Relaxed structures: In0.625Al0.0625Ga0.3125As/AlAs0.9375Sb0.0625 on InP(001)

Each layer is strained to the substrate's lattice, and an alloy is one quasirandom cell.

A superlattice of the two layers (Al26As47Ga7In15Sb), relaxed in r2SCAN:
96
Lattice="8.3226 0 0 0 8.3226 0 0 0 34.4129" pbc="T T T"
Al 4.161 4.156 0.639
Ga 4.161 0.006 0.659
Ga 0 4.166 0.658
In 0 8.317 0.715
As 2.09 4.151 2.002
As 6.233 4.151 2.002
As 2.205 0.015 2.137
As 6.117 0.015 2.137
In 2.127 6.201 3.63
In 6.196 6.201 3.63
In 2.125 2.128 3.685
In 6.198 2.128 3.685
As 0 6.241 5.129
As 0 2.078 5.215
As 4.161 2.198 5.347
As 4.161 6.137 5.263
In 0 4.2 6.748
Ga 4.161 4.211 6.766
In 0 8.28 6.753
In 4.161 8.29 6.763
As 2.184 4.256 8.225
As 6.139 4.256 8.225
As 2.078 8.221 8.341
As 6.244 8.222 8.341
In 2.122 2.113 9.745
In 6.201 2.113 9.745
Ga 2.118 6.201 9.74
Ga 6.204 6.201 9.74
As 0 6.126 11.069
As 0 2.19 11.246
As 4.161 6.225 11.194
As 4.161 2.076 11.371
Ga 0 4.204 12.621
Al 4.161 4.188 12.647
In 0 8.275 12.603
Ga 4.161 8.275 12.64
As 2.077 4.194 13.991
As 6.245 4.193 13.991
As 2.17 8.294 14.073
As 6.153 8.294 14.073
In 2.092 2.105 15.588
In 6.231 2.105 15.588
In 2.102 6.22 15.651
In 6.221 6.22 15.651
As 0 2.084 17.183
As 4.161 2.096 17.207
As 0 6.241 17.215
As 4.161 6.23 17.256
Al 0 0.006 18.539
Al 4.161 0.014 18.547
Al 0 4.158 18.548
Al 4.161 4.153 18.573
As 2.081 0.001 19.909
As 6.241 0.001 19.909
As 2.077 4.162 19.923
As 6.246 4.162 19.923
Al 2.085 2.08 21.275
Al 6.237 2.08 21.275
Al 2.08 6.244 21.283
Al 6.243 6.244 21.283
As 0 2.08 22.612
As 0 6.245 22.65
As 4.161 2.08 22.652
As 4.161 6.244 22.654
Al 0 0.024 23.986
Al 4.161 0.002 24.022
Al 0 4.139 23.985
Al 4.161 4.161 24.022
As 2.059 0.021 25.366
As 6.263 0.021 25.366
As 2.06 4.143 25.368
As 6.262 4.143 25.368
Al 1.978 6.245 26.692
Al 6.345 6.245 26.692
Al 2.07 2.079 26.773
Al 6.253 2.079 26.773
As 4.161 2.072 28.14
Sb 4.161 6.251 28.149
As 0 2.08 28.158
As 0 6.245 28.165
Al 0 0.009 29.545
Al 0 4.155 29.538
Al 4.161 0.102 29.625
Al 4.161 4.06 29.591
As 2.077 4.143 30.925
As 6.246 4.143 30.925
As 2.059 0.02 30.956
As 6.264 0.02 30.956
Al 2.071 2.095 32.322
Al 6.251 2.095 32.322
Al 2.096 6.23 32.287
Al 6.227 6.23 32.287
As 0 6.158 33.615
As 4.161 2.082 33.674
As 0 2.164 33.653
As 4.161 6.244 33.681
